Relaxed structures from a DFT study of these cases:
- a 2-atom Cu cluster on TiN(111), with a full layer of O in the places of the next N, and H on one O in three
- a single Cu adatom on TiN(111), with a full layer of O in the places of the next N, and H on one O in three
- a 3-atom Cu cluster on TiN(111), with a full layer of O in the places of the next N, and H on one O in three
- a 4-atom Cu cluster on TiN(111), with a full layer of O in the places of the next N, and H on one O in three
- a 5-atom Cu cluster on TiN(111), with a full layer of O in the places of the next N, and H on one O in three
- a 6-atom Cu cluster on TiN(111), with a full layer of O in the places of the next N, and H on one O in three

They can include metastable forms and reference structures, such as a clean host or a free molecule. Learned potentials proposed many of the starting structures, and made any amorphous part.

A slab (Cu4H4N36O24Ti48), relaxed in PBEsol with the first 48 atoms held:
116
Lattice="10.3475 0 0 -5.1737 8.9612 0 0 0 28.8" pbc="T T F"
O 4.307 1.491 2
O 9.481 1.491 2
O 1.72 2.984 2
O 6.894 2.984 2
O -0.866 4.478 2
O 4.307 4.478 2
O 1.72 5.971 2
O 6.894 5.971 2
O -0.866 7.465 2
O 4.307 7.465 2
O -3.454 8.958 2
O 1.72 8.958 2
Ti 0.858 1.491 2.95
Ti 6.032 1.491 2.95
Ti 3.445 2.984 2.95
Ti 8.619 2.984 2.95
Ti 0.858 4.478 2.95
Ti 6.032 4.478 2.95
Ti -1.729 5.971 2.95
Ti 3.445 5.971 2.95
Ti 0.858 7.465 2.95
Ti 6.031 7.465 2.95
Ti -1.729 8.958 2.95
Ti 3.445 8.958 2.95
N 2.583 1.491 4.17
N 7.756 1.491 4.17
N -0.004 2.984 4.17
N 5.17 2.984 4.17
N 2.583 4.478 4.17
N 7.756 4.478 4.17
N -0.004 5.971 4.17
N 5.17 5.971 4.17
N -2.591 7.465 4.17
N 2.583 7.465 4.17
N -0.004 8.958 4.17
N 5.17 8.958 4.17
Ti 4.307 1.491 5.389
Ti 9.481 1.491 5.389
Ti 1.72 2.984 5.389
Ti 6.894 2.984 5.389
Ti -0.866 4.478 5.389
Ti 4.307 4.478 5.389
Ti 1.72 5.971 5.389
Ti 6.894 5.971 5.389
Ti -0.866 7.465 5.389
Ti 4.307 7.465 5.389
Ti -3.454 8.958 5.389
Ti 1.72 8.958 5.389
N 0.856 1.494 6.596
N 6.027 1.491 6.603
N 3.452 2.987 6.6
N 8.616 2.984 6.603
N 0.856 4.48 6.599
N 6.032 4.473 6.605
N -1.731 5.97 6.604
N 3.447 5.98 6.603
N -4.309 7.462 6.6
N 0.86 7.466 6.606
N -1.728 8.949 6.602
N 3.441 8.958 6.6
Ti 5.17 0 7.824
Ti 2.591 1.487 7.792
Ti 7.744 1.489 7.822
Ti -0.007 2.989 7.824
Ti 5.172 2.98 7.844
Ti 2.586 4.484 7.797
Ti 7.754 4.481 7.826
Ti -0.008 5.975 7.821
Ti 5.18 5.969 7.82
Ti -2.587 7.456 7.845
Ti 2.578 7.469 7.838
Ti 5.168 8.952 7.805
N 4.314 1.499 9.033
N 9.48 1.494 9.014
N 1.714 2.993 9.007
N 6.882 2.983 9.047
N -0.862 4.473 9.035
N 4.325 4.472 9.035
N 1.726 5.992 9.037
N -0.879 7.463 9.044
N 4.295 7.463 9.036
N -3.45 8.941 9.016
N 1.72 8.946 9.048
N -3.447 5.974 9.052
Ti 3.461 0.056 10.173
Ti 8.66 0.068 10.213
Ti 0.878 1.425 10.162
Ti 6.073 1.429 10.221
Ti 3.368 2.993 10.175
Ti 8.565 2.967 10.191
Ti 6.081 4.537 10.235
Ti 0.896 4.555 10.208
Ti -1.693 5.905 10.219
Ti 3.488 5.899 10.208
Ti 0.775 7.469 10.223
Ti 5.95 7.455 10.213
O 0.001 0.004 11.212
O 7.757 1.48 11.23
O 0.058 2.971 11.232
O 2.584 4.476 11.21
O 0.002 5.962 11.237
O 5.167 5.972 11.232
O 5.141 0.018 11.348
O 2.541 1.526 11.251
O 5.151 2.986 11.339
O -2.607 7.467 11.333
O 2.587 7.464 11.338
O -2.551 4.455 11.368
H 0.082 2.926 12.291
H 5.04 2.925 12.312
H 2.607 7.456 12.311
H -2.589 7.614 12.306
Cu 4.151 0.543 12.946
Cu -1.601 3.793 12.948
Cu 2.118 1.7 13.196
Cu 0.101 2.676 14.164

A slab (Cu4H4N36O24Ti48), relaxed in RPBE with the first 48 atoms held:
116
Lattice="10.3475 0 0 -5.1737 8.9612 0 0 0 28.8" pbc="T T F"
O 4.307 1.491 2
O 9.481 1.491 2
O 1.72 2.984 2
O 6.894 2.984 2
O -0.866 4.478 2
O 4.307 4.478 2
O 1.72 5.971 2
O 6.894 5.971 2
O -0.866 7.465 2
O 4.307 7.465 2
O -3.454 8.958 2
O 1.72 8.958 2
Ti 0.858 1.491 2.95
Ti 6.032 1.491 2.95
Ti 3.445 2.984 2.95
Ti 8.619 2.984 2.95
Ti 0.858 4.478 2.95
Ti 6.032 4.478 2.95
Ti -1.729 5.971 2.95
Ti 3.445 5.971 2.95
Ti 0.858 7.465 2.95
Ti 6.031 7.465 2.95
Ti -1.729 8.958 2.95
Ti 3.445 8.958 2.95
N 2.583 1.491 4.17
N 7.756 1.491 4.17
N -0.004 2.984 4.17
N 5.17 2.984 4.17
N 2.583 4.478 4.17
N 7.756 4.478 4.17
N -0.004 5.971 4.17
N 5.17 5.971 4.17
N -2.591 7.465 4.17
N 2.583 7.465 4.17
N -0.004 8.958 4.17
N 5.17 8.958 4.17
Ti 4.307 1.491 5.389
Ti 9.481 1.491 5.389
Ti 1.72 2.984 5.389
Ti 6.894 2.984 5.389
Ti -0.866 4.478 5.389
Ti 4.307 4.478 5.389
Ti 1.72 5.971 5.389
Ti 6.894 5.971 5.389
Ti -0.866 7.465 5.389
Ti 4.307 7.465 5.389
Ti -3.454 8.958 5.389
Ti 1.72 8.958 5.389
N 0.857 1.494 6.646
N 6.029 1.492 6.648
N 3.449 2.986 6.645
N 8.62 2.982 6.649
N 0.856 4.476 6.646
N 6.032 4.474 6.648
N -1.731 5.971 6.648
N 3.445 5.975 6.647
N 0.86 7.464 6.649
N 6.036 7.465 6.645
N -1.73 8.956 6.647
N 3.442 8.957 6.647
Ti 2.586 1.494 7.894
Ti 7.748 1.488 7.905
Ti -0.008 2.986 7.907
Ti 5.172 2.982 7.91
Ti 2.581 4.479 7.889
Ti 7.76 4.476 7.892
Ti -0.008 5.969 7.898
Ti 5.172 5.971 7.893
Ti -2.587 7.462 7.911
Ti 2.582 7.467 7.905
Ti -0.002 8.958 7.891
Ti 5.168 8.956 7.889
N -0.863 1.503 9.146
N 4.315 1.501 9.145
N 1.712 2.979 9.135
N 6.882 2.983 9.149
N -0.862 4.462 9.144
N 4.314 4.468 9.142
N 1.73 5.979 9.139
N 6.894 5.979 9.139
N -0.872 7.467 9.139
N 4.294 7.467 9.144
N -3.451 8.949 9.138
N 1.725 8.954 9.145
Ti 3.471 0.064 10.324
Ti 8.657 0.072 10.35
Ti 0.902 1.421 10.346
Ti 3.365 2.986 10.346
Ti 8.543 2.983 10.348
Ti 0.912 4.519 10.316
Ti 6.066 4.542 10.339
Ti -1.708 5.916 10.302
Ti 3.49 5.904 10.347
Ti 0.808 7.478 10.308
Ti 5.947 7.468 10.346
Ti 6.067 1.431 10.353
O 10.343 -0.001 11.393
O 2.585 1.493 11.395
O 7.754 1.491 11.405
O 2.586 4.478 11.396
O 0.032 5.952 11.435
O 5.17 5.973 11.399
O -0.002 2.979 11.517
O 5.163 2.99 11.524
O 7.745 4.486 11.497
O -2.604 7.472 11.479
O 2.586 7.468 11.516
O -0.021 8.958 11.495
H -0.01 2.975 12.488
H 5.143 3.004 12.494
H -2.527 7.421 12.46
H 2.565 7.484 12.486
Cu -0.287 6.125 13.319
Cu -2.438 5.034 13.455
Cu -0.402 8.534 13.46
Cu -1.774 6.986 14.849

A slab (Cu4H4N36O24Ti48), relaxed in PBEsol with the first 48 atoms held:
116
Lattice="10.3475 0 0 -5.1737 8.9612 0 0 0 28.8" pbc="T T F"
O 4.307 1.491 2
O 9.481 1.491 2
O 1.72 2.984 2
O 6.894 2.984 2
O -0.866 4.478 2
O 4.307 4.478 2
O 1.72 5.971 2
O 6.894 5.971 2
O -0.866 7.465 2
O 4.307 7.465 2
O -3.454 8.958 2
O 1.72 8.958 2
Ti 0.858 1.491 2.95
Ti 6.032 1.491 2.95
Ti 3.445 2.984 2.95
Ti 8.619 2.984 2.95
Ti 0.858 4.478 2.95
Ti 6.032 4.478 2.95
Ti -1.729 5.971 2.95
Ti 3.445 5.971 2.95
Ti 0.858 7.465 2.95
Ti 6.031 7.465 2.95
Ti -1.729 8.958 2.95
Ti 3.445 8.958 2.95
N 2.583 1.491 4.17
N 7.756 1.491 4.17
N -0.004 2.984 4.17
N 5.17 2.984 4.17
N 2.583 4.478 4.17
N 7.756 4.478 4.17
N -0.004 5.971 4.17
N 5.17 5.971 4.17
N -2.591 7.465 4.17
N 2.583 7.465 4.17
N -0.004 8.958 4.17
N 5.17 8.958 4.17
Ti 4.307 1.491 5.389
Ti 9.481 1.491 5.389
Ti 1.72 2.984 5.389
Ti 6.894 2.984 5.389
Ti -0.866 4.478 5.389
Ti 4.307 4.478 5.389
Ti 1.72 5.971 5.389
Ti 6.894 5.971 5.389
Ti -0.866 7.465 5.389
Ti 4.307 7.465 5.389
Ti -3.454 8.958 5.389
Ti 1.72 8.958 5.389
N 0.856 1.494 6.601
N 6.029 1.492 6.603
N 3.45 2.986 6.599
N 8.62 2.982 6.605
N 0.856 4.476 6.601
N 6.032 4.474 6.604
N -1.731 5.972 6.603
N 3.445 5.975 6.601
N -4.311 7.466 6.6
N 0.86 7.463 6.603
N -1.73 8.955 6.602
N 3.443 8.957 6.601
Ti 2.584 1.495 7.816
Ti 7.748 1.486 7.825
Ti -0.008 2.986 7.838
Ti 5.171 2.981 7.84
Ti 2.582 4.479 7.811
Ti 7.76 4.477 7.816
Ti -0.008 5.97 7.822
Ti 5.173 5.972 7.815
Ti -2.587 7.462 7.843
Ti 2.582 7.468 7.837
Ti -0.004 8.956 7.815
Ti 5.169 8.957 7.813
N -0.864 1.503 9.038
N 4.314 1.5 9.038
N 1.713 2.977 9.028
N 6.883 2.983 9.038
N -0.862 4.463 9.038
N 4.313 4.469 9.034
N -3.453 5.98 9.033
N 1.732 5.979 9.03
N -0.873 7.468 9.033
N 4.294 7.467 9.038
N -3.453 8.95 9.032
N 1.726 8.954 9.037
Ti 3.464 0.067 10.187
Ti 8.658 0.073 10.215
Ti 0.902 1.421 10.212
Ti 6.072 1.435 10.211
Ti 3.363 2.984 10.21
Ti 8.542 2.978 10.208
Ti 0.918 4.516 10.178
Ti 6.06 4.543 10.199
Ti -1.706 5.919 10.168
Ti 3.49 5.902 10.212
Ti 0.811 7.477 10.168
Ti 5.946 7.467 10.215
O 10.341 0 11.228
O 2.585 1.494 11.233
O 7.754 1.491 11.239
O 2.587 4.477 11.23
O 5.17 5.971 11.235
O 5.157 0.006 11.321
O -0.005 2.984 11.336
O 5.164 2.988 11.34
O 7.736 4.475 11.323
O 0.047 5.947 11.261
O -2.609 7.474 11.302
O 2.582 7.467 11.335
H -0.022 3.002 12.31
H 5.157 2.998 12.313
H -2.515 7.415 12.297
H 2.536 7.48 12.309
Cu -2.443 5.135 13.121
Cu -0.332 6.153 13.06
Cu -0.485 8.493 13.127
Cu -1.843 7.03 14.473

A slab (Cu5H4N36O24Ti48), relaxed in r2SCAN+rVV10 with the first 48 atoms held:
117
Lattice="10.3475 0 0 -5.1737 8.9612 0 0 0 28.8" pbc="T T F"
O 4.307 1.491 2
O 9.481 1.491 2
O 1.72 2.984 2
O 6.894 2.984 2
O -0.866 4.478 2
O 4.307 4.478 2
O 1.72 5.971 2
O 6.894 5.971 2
O -0.866 7.465 2
O 4.307 7.465 2
O -3.454 8.958 2
O 1.72 8.958 2
Ti 0.858 1.491 2.95
Ti 6.032 1.491 2.95
Ti 3.445 2.984 2.95
Ti 8.618 2.984 2.95
Ti 0.858 4.478 2.95
Ti 6.032 4.478 2.95
Ti -1.729 5.971 2.95
Ti 3.445 5.971 2.95
Ti 0.858 7.465 2.95
Ti 6.031 7.465 2.95
Ti -1.729 8.958 2.95
Ti 3.445 8.958 2.95
N 2.583 1.491 4.17
N 7.756 1.491 4.17
N -0.004 2.984 4.17
N 5.17 2.984 4.17
N 2.583 4.478 4.17
N 7.756 4.478 4.17
N -0.004 5.971 4.17
N 5.17 5.971 4.17
N -2.591 7.465 4.17
N 2.583 7.465 4.17
N -0.004 8.958 4.17
N 5.17 8.958 4.17
Ti 4.307 1.491 5.389
Ti 9.481 1.491 5.389
Ti 1.72 2.984 5.389
Ti 6.894 2.984 5.389
Ti -0.866 4.478 5.389
Ti 4.307 4.478 5.389
Ti 1.72 5.971 5.389
Ti 6.894 5.971 5.389
Ti -0.866 7.465 5.389
Ti 4.307 7.465 5.389
Ti -3.454 8.958 5.389
Ti 1.72 8.958 5.389
N 0.856 1.493 6.616
N 6.031 1.496 6.617
N 3.448 2.982 6.616
N 8.622 2.986 6.616
N 0.857 4.472 6.617
N 6.03 4.475 6.616
N -1.731 5.971 6.614
N 3.443 5.971 6.616
N 0.861 7.465 6.612
N 6.031 7.464 6.615
N -1.731 8.958 6.614
N 3.443 8.958 6.616
Ti 10.341 0 7.842
Ti 2.578 1.492 7.845
Ti 7.761 1.494 7.842
Ti 2.587 4.473 7.842
Ti 7.752 4.476 7.845
Ti -0.003 5.969 7.832
Ti 5.168 5.967 7.842
Ti -2.591 7.464 7.849
Ti -0.004 8.959 7.832
Ti -0.008 2.978 7.868
Ti 5.167 2.989 7.867
Ti 2.585 7.464 7.862
N -0.861 1.504 9.078
N 4.308 1.505 9.072
N 1.711 2.987 9.073
N 6.885 2.981 9.073
N -0.866 4.463 9.072
N 4.313 4.463 9.077
N -3.442 5.974 9.064
N 1.718 5.976 9.061
N -0.886 7.464 9.066
N 4.306 7.464 9.058
N -3.442 8.955 9.064
N 1.718 8.953 9.061
Ti 8.643 0.051 10.209
Ti 0.905 1.439 10.243
Ti 6.059 1.426 10.245
Ti 0.885 4.542 10.244
Ti 6.079 4.529 10.242
Ti 3.469 5.917 10.209
Ti 0.765 7.465 10.24
Ti 5.992 7.464 10.205
Ti 3.486 0.074 10.257
Ti 3.366 2.985 10.262
Ti 8.539 2.984 10.262
Ti -1.687 5.894 10.258
O 2.583 1.489 11.284
O 7.757 4.478 11.284
O -0.002 5.975 11.275
O 5.215 5.983 11.328
O 2.548 7.464 11.284
O -5.132 8.946 11.328
O -0.002 8.954 11.275
O 7.726 1.481 11.368
O -0.011 2.977 11.395
O 5.162 2.991 11.395
O 2.553 4.488 11.368
O -2.579 7.465 11.38
H -2.569 7.468 12.344
H 2.585 7.461 12.284
H -0.029 2.963 12.359
H 5.144 3.017 12.359
Cu 4.684 6.229 13.144
Cu 4.685 8.705 13.145
Cu 7.804 0.708 13.194
Cu 2.628 5.264 13.194
Cu 3.004 7.467 14.229

A slab (Cu5H4N36O24Ti48), relaxed in r2SCAN+rVV10 with the first 48 atoms held:
117
Lattice="10.3475 0 0 -5.1737 8.9612 0 0 0 28.8" pbc="T T F"
O 4.307 1.491 2
O 9.481 1.491 2
O 1.72 2.984 2
O 6.894 2.984 2
O -0.866 4.478 2
O 4.307 4.478 2
O 1.72 5.971 2
O 6.894 5.971 2
O -0.866 7.465 2
O 4.307 7.465 2
O -3.454 8.958 2
O 1.72 8.958 2
Ti 0.858 1.491 2.95
Ti 6.032 1.491 2.95
Ti 3.445 2.984 2.95
Ti 8.618 2.984 2.95
Ti 0.858 4.478 2.95
Ti 6.032 4.478 2.95
Ti -1.729 5.971 2.95
Ti 3.445 5.971 2.95
Ti 0.858 7.465 2.95
Ti 6.031 7.465 2.95
Ti -1.729 8.958 2.95
Ti 3.445 8.958 2.95
N 2.583 1.491 4.17
N 7.756 1.491 4.17
N -0.004 2.984 4.17
N 5.17 2.984 4.17
N 2.583 4.478 4.17
N 7.756 4.478 4.17
N -0.004 5.971 4.17
N 5.17 5.971 4.17
N -2.591 7.465 4.17
N 2.583 7.465 4.17
N -0.004 8.958 4.17
N 5.17 8.958 4.17
Ti 4.307 1.491 5.389
Ti 9.481 1.491 5.389
Ti 1.72 2.984 5.389
Ti 6.894 2.984 5.389
Ti -0.866 4.478 5.389
Ti 4.307 4.478 5.389
Ti 1.72 5.971 5.389
Ti 6.894 5.971 5.389
Ti -0.866 7.465 5.389
Ti 4.307 7.465 5.389
Ti -3.454 8.958 5.389
Ti 1.72 8.958 5.389
N 0.858 1.495 6.615
N 6.03 1.492 6.616
N 3.449 2.986 6.615
N 8.621 2.984 6.616
N 0.857 4.475 6.615
N 6.032 4.476 6.615
N -1.73 5.973 6.617
N 3.446 5.975 6.615
N -4.312 7.468 6.615
N 0.86 7.463 6.616
N -1.731 8.956 6.615
N 3.442 8.956 6.615
Ti 10.34 0.002 7.841
Ti 2.584 1.492 7.843
Ti 7.755 1.492 7.843
Ti 2.582 4.48 7.842
Ti 7.761 4.475 7.845
Ti -0.007 5.967 7.842
Ti 5.175 5.972 7.843
Ti -0.003 8.955 7.844
Ti -0.009 2.989 7.863
Ti 5.175 2.986 7.86
Ti -2.589 7.463 7.858
Ti 2.58 7.467 7.859
N -0.858 1.495 9.067
N 4.307 1.501 9.07
N 1.71 2.982 9.07
N 6.882 2.984 9.07
N -0.857 4.472 9.067
N 4.309 4.467 9.068
N -3.454 5.984 9.065
N 1.728 5.981 9.071
N -0.875 7.473 9.068
N 4.298 7.462 9.069
N -3.447 8.948 9.075
N 1.728 8.951 9.066
Ti 8.665 0.045 10.238
Ti 6.045 1.421 10.232
Ti 8.567 2.982 10.206
Ti 0.909 4.529 10.238
Ti 6.051 4.544 10.237
Ti -1.708 5.93 10.204
Ti 0.796 7.482 10.236
Ti 3.487 0.069 10.268
Ti 0.897 1.423 10.259
Ti 3.365 2.988 10.262
Ti 3.489 5.9 10.257
Ti 5.952 7.471 10.262
O 10.34 0 11.28
O 2.582 1.491 11.276
O 7.749 1.467 11.332
O 2.583 4.482 11.279
O 7.746 4.483 11.329
O 0.016 5.984 11.336
O 5.173 5.972 11.278
O -0.005 8.954 11.284
O -0.003 2.985 11.389
O 5.168 2.988 11.388
O -2.595 7.467 11.388
O 2.587 7.463 11.389
H -0.034 2.985 12.357
H 5.198 2.99 12.355
H -2.573 7.408 12.355
H 2.601 7.457 12.352
Cu 7.652 1.994 13.134
Cu -0.532 5.899 13.128
Cu -2.366 4.364 13.207
Cu 7.866 3.098 15.125
Cu -1.5 5.346 15.119

A slab (Cu5H4N36O24Ti48), relaxed in r2SCAN+rVV10 with the first 48 atoms held:
117
Lattice="10.3475 0 0 -5.1737 8.9612 0 0 0 28.8" pbc="T T F"
O 4.307 1.491 2
O 9.481 1.491 2
O 1.72 2.984 2
O 6.894 2.984 2
O -0.866 4.478 2
O 4.307 4.478 2
O 1.72 5.971 2
O 6.894 5.971 2
O -0.866 7.465 2
O 4.307 7.465 2
O -3.454 8.958 2
O 1.72 8.958 2
Ti 0.858 1.491 2.95
Ti 6.032 1.491 2.95
Ti 3.445 2.984 2.95
Ti 8.618 2.984 2.95
Ti 0.858 4.478 2.95
Ti 6.032 4.478 2.95
Ti -1.729 5.971 2.95
Ti 3.445 5.971 2.95
Ti 0.858 7.465 2.95
Ti 6.031 7.465 2.95
Ti -1.729 8.958 2.95
Ti 3.445 8.958 2.95
N 2.583 1.491 4.17
N 7.756 1.491 4.17
N -0.004 2.984 4.17
N 5.17 2.984 4.17
N 2.583 4.478 4.17
N 7.756 4.478 4.17
N -0.004 5.971 4.17
N 5.17 5.971 4.17
N -2.591 7.465 4.17
N 2.583 7.465 4.17
N -0.004 8.958 4.17
N 5.17 8.958 4.17
Ti 4.307 1.491 5.389
Ti 9.481 1.491 5.389
Ti 1.72 2.984 5.389
Ti 6.894 2.984 5.389
Ti -0.866 4.478 5.389
Ti 4.307 4.478 5.389
Ti 1.72 5.971 5.389
Ti 6.894 5.971 5.389
Ti -0.866 7.465 5.389
Ti 4.307 7.465 5.389
Ti -3.454 8.958 5.389
Ti 1.72 8.958 5.389
N 0.855 1.491 6.614
N 6.029 1.493 6.615
N 3.448 2.984 6.615
N 8.621 2.986 6.614
N 0.86 4.475 6.615
N 6.032 4.475 6.616
N -1.728 5.973 6.615
N 3.445 5.973 6.616
N 0.861 7.465 6.615
N 6.034 7.463 6.615
N -1.732 8.955 6.614
N 3.441 8.956 6.614
Ti 2.581 1.492 7.842
Ti 7.755 1.494 7.841
Ti 2.586 4.478 7.843
Ti 7.755 4.48 7.843
Ti -0.001 5.968 7.844
Ti 5.171 5.966 7.845
Ti -0.006 8.957 7.843
Ti 5.166 8.954 7.842
Ti -0.003 2.986 7.855
Ti 5.17 2.989 7.86
Ti -2.594 7.46 7.856
Ti 2.584 7.46 7.855
N -0.859 1.497 9.068
N 4.315 1.498 9.069
N 1.709 2.981 9.07
N 6.886 2.978 9.066
N -0.864 4.468 9.065
N 4.307 4.466 9.067
N -3.446 5.982 9.071
N 1.719 5.982 9.067
N -0.875 7.468 9.069
N 4.297 7.472 9.064
N 1.726 8.947 9.074
N -3.445 8.951 9.067
Ti 3.377 2.964 10.239
Ti 8.555 2.969 10.235
Ti 0.874 4.538 10.233
Ti 6.059 4.521 10.205
Ti -1.675 5.923 10.236
Ti 3.47 5.934 10.204
Ti 5.966 7.482 10.235
Ti 3.484 0.067 10.259
Ti 8.654 0.069 10.261
Ti 0.898 1.418 10.255
Ti 6.072 1.423 10.259
Ti 0.777 7.464 10.264
O 2.579 1.49 11.278
O 7.755 1.496 11.279
O -2.566 4.473 11.332
O 2.561 4.465 11.336
O 0 5.969 11.282
O 5.168 5.988 11.328
O -0.005 8.959 11.274
O 5.168 8.956 11.277
O -0.006 2.979 11.387
O 5.168 2.98 11.387
O -2.592 7.466 11.389
O 2.583 7.469 11.387
H -0.012 2.967 12.35
H 5.213 3.027 12.355
H 2.621 7.418 12.354
H -2.594 7.46 12.354
Cu 7.27 4.587 13.143
Cu 2.857 4.893 13.133
Cu 5.119 5.655 13.19
Cu 5.979 4.617 15.034
Cu 3.756 5.581 15.099

A slab (Cu5H4N36O24Ti48), relaxed in RPBE with the first 48 atoms held:
117
Lattice="10.3475 0 0 -5.1737 8.9612 0 0 0 28.8" pbc="T T F"
O 4.307 1.491 2
O 9.481 1.491 2
O 1.72 2.984 2
O 6.894 2.984 2
O -0.866 4.478 2
O 4.307 4.478 2
O 1.72 5.971 2
O 6.894 5.971 2
O -0.866 7.465 2
O 4.307 7.465 2
O -3.454 8.958 2
O 1.72 8.958 2
Ti 0.858 1.491 2.95
Ti 6.032 1.491 2.95
Ti 3.445 2.984 2.95
Ti 8.619 2.984 2.95
Ti 0.858 4.478 2.95
Ti 6.032 4.478 2.95
Ti -1.729 5.971 2.95
Ti 3.445 5.971 2.95
Ti 0.858 7.465 2.95
Ti 6.031 7.465 2.95
Ti -1.729 8.958 2.95
Ti 3.445 8.958 2.95
N 2.583 1.491 4.17
N 7.756 1.491 4.17
N -0.004 2.984 4.17
N 5.17 2.984 4.17
N 2.583 4.478 4.17
N 7.756 4.478 4.17
N -0.004 5.971 4.17
N 5.17 5.971 4.17
N -2.591 7.465 4.17
N 2.583 7.465 4.17
N -0.004 8.958 4.17
N 5.17 8.958 4.17
Ti 4.307 1.491 5.389
Ti 9.481 1.491 5.389
Ti 1.72 2.984 5.389
Ti 6.894 2.984 5.389
Ti -0.866 4.478 5.389
Ti 4.307 4.478 5.389
Ti 1.72 5.971 5.389
Ti 6.894 5.971 5.389
Ti -0.866 7.465 5.389
Ti 4.307 7.465 5.389
Ti -3.454 8.958 5.389
Ti 1.72 8.958 5.389
N 0.856 1.493 6.648
N 6.032 1.496 6.649
N 3.448 2.983 6.648
N 8.622 2.986 6.648
N 0.858 4.473 6.649
N 6.03 4.476 6.648
N -1.73 5.972 6.647
N 3.443 5.972 6.648
N 0.862 7.465 6.645
N 6.031 7.465 6.648
N -1.73 8.958 6.647
N 3.443 8.958 6.648
Ti 10.343 0.001 7.896
Ti 2.577 1.492 7.899
Ti 7.761 1.495 7.896
Ti -0.007 2.98 7.917
Ti 5.167 2.989 7.917
Ti 2.588 4.474 7.896
Ti 7.751 4.477 7.899
Ti -0.001 5.971 7.887
Ti 5.169 5.967 7.896
Ti -2.592 7.465 7.901
Ti 2.586 7.465 7.912
Ti -0.001 8.959 7.887
N 4.31 1.506 9.146
N 1.71 2.986 9.147
N 6.884 2.983 9.147
N -0.864 4.463 9.146
N -3.443 5.976 9.139
N 1.721 5.977 9.137
N -0.883 7.465 9.139
N 4.305 7.465 9.133
N -3.443 8.954 9.14
N 1.721 8.953 9.137
N -0.861 1.504 9.151
N 4.313 4.465 9.15
Ti 3.487 0.073 10.347
Ti 8.643 0.053 10.31
Ti 0.901 1.435 10.338
Ti 6.065 1.425 10.34
Ti 0.892 4.543 10.34
Ti 6.075 4.534 10.338
Ti -1.687 5.896 10.347
Ti 3.469 5.915 10.31
Ti 0.771 7.465 10.334
Ti 5.985 7.465 10.304
Ti 3.366 2.986 10.353
Ti 8.539 2.983 10.353
O 2.584 1.49 11.404
O 7.758 4.479 11.403
O -0.005 5.975 11.395
O 2.562 7.465 11.432
O -0.005 8.955 11.395
O 7.734 1.476 11.494
O -0.01 2.982 11.523
O 5.164 2.987 11.523
O 2.561 4.493 11.494
O 5.202 5.983 11.463
O -2.575 7.465 11.51
O -5.145 8.947 11.463
H 2.63 7.462 12.431
H -0.041 2.959 12.493
H 5.134 3.009 12.494
H -2.561 7.464 12.48
Cu 4.735 6.193 13.383
Cu 4.738 8.738 13.384
Cu 7.801 0.77 13.481
Cu 2.625 5.201 13.484
Cu 3.012 7.467 14.51

A slab (Cu5H4N36O24Ti48), relaxed in PBEsol with the first 48 atoms held:
117
Lattice="10.3475 0 0 -5.1737 8.9612 0 0 0 28.8" pbc="T T F"
O 4.307 1.491 2
O 9.481 1.491 2
O 1.72 2.984 2
O 6.894 2.984 2
O -0.866 4.478 2
O 4.307 4.478 2
O 1.72 5.971 2
O 6.894 5.971 2
O -0.866 7.465 2
O 4.307 7.465 2
O -3.454 8.958 2
O 1.72 8.958 2
Ti 0.858 1.491 2.95
Ti 6.032 1.491 2.95
Ti 3.445 2.984 2.95
Ti 8.619 2.984 2.95
Ti 0.858 4.478 2.95
Ti 6.032 4.478 2.95
Ti -1.729 5.971 2.95
Ti 3.445 5.971 2.95
Ti 0.858 7.465 2.95
Ti 6.031 7.465 2.95
Ti -1.729 8.958 2.95
Ti 3.445 8.958 2.95
N 2.583 1.491 4.17
N 7.756 1.491 4.17
N -0.004 2.984 4.17
N 5.17 2.984 4.17
N 2.583 4.478 4.17
N 7.756 4.478 4.17
N -0.004 5.971 4.17
N 5.17 5.971 4.17
N -2.591 7.465 4.17
N 2.583 7.465 4.17
N -0.004 8.958 4.17
N 5.17 8.958 4.17
Ti 4.307 1.491 5.389
Ti 9.481 1.491 5.389
Ti 1.72 2.984 5.389
Ti 6.894 2.984 5.389
Ti -0.866 4.478 5.389
Ti 4.307 4.478 5.389
Ti 1.72 5.971 5.389
Ti 6.894 5.971 5.389
Ti -0.866 7.465 5.389
Ti 4.307 7.465 5.389
Ti -3.454 8.958 5.389
Ti 1.72 8.958 5.389
N 0.855 1.493 6.603
N 6.032 1.497 6.605
N 3.449 2.983 6.603
N 8.622 2.985 6.603
N 0.858 4.472 6.605
N 6.029 4.476 6.603
N -1.73 5.971 6.601
N 3.443 5.973 6.603
N 0.862 7.465 6.6
N 6.031 7.465 6.604
N -1.731 8.958 6.601
N 3.443 8.957 6.603
Ti 10.341 0.001 7.82
Ti 2.578 1.492 7.82
Ti 7.761 1.494 7.82
Ti -0.007 2.978 7.849
Ti 5.167 2.991 7.849
Ti 2.587 4.474 7.82
Ti 7.752 4.476 7.82
Ti -0.003 5.97 7.809
Ti 5.167 5.967 7.82
Ti -2.591 7.465 7.83
Ti 2.586 7.465 7.845
Ti -0.003 8.96 7.809
N -0.862 1.504 9.045
N 4.308 1.506 9.038
N 1.711 2.987 9.038
N 6.885 2.982 9.038
N -0.865 4.462 9.038
N 4.312 4.465 9.045
N -3.441 5.974 9.029
N 1.72 5.976 9.029
N -0.885 7.465 9.03
N 4.304 7.465 9.028
N -3.441 8.955 9.029
N 1.72 8.953 9.03
Ti 3.487 0.075 10.211
Ti 8.644 0.053 10.174
Ti 0.907 1.438 10.198
Ti 6.06 1.424 10.202
Ti 3.364 2.985 10.217
Ti 8.537 2.984 10.217
Ti 0.886 4.544 10.202
Ti 6.081 4.53 10.198
Ti -1.687 5.894 10.211
Ti 3.47 5.915 10.174
Ti 0.763 7.465 10.198
Ti 5.992 7.465 10.162
O 2.585 1.49 11.239
O 7.758 4.478 11.239
O -0.005 5.975 11.23
O 2.546 7.465 11.238
O -0.005 8.955 11.23
O 7.723 1.484 11.335
O -0.011 2.978 11.342
O 5.163 2.991 11.342
O 2.549 4.484 11.335
O 5.224 5.98 11.291
O -2.578 7.465 11.327
O -5.123 8.949 11.292
H -0.032 2.949 12.315
H 5.141 3.02 12.315
H -2.592 7.465 12.3
H 2.602 7.462 12.255
Cu 7.8 0.693 13.135
Cu 2.625 5.277 13.135
Cu 4.684 6.237 13.086
Cu 4.685 8.695 13.086
Cu 3.003 7.466 14.18
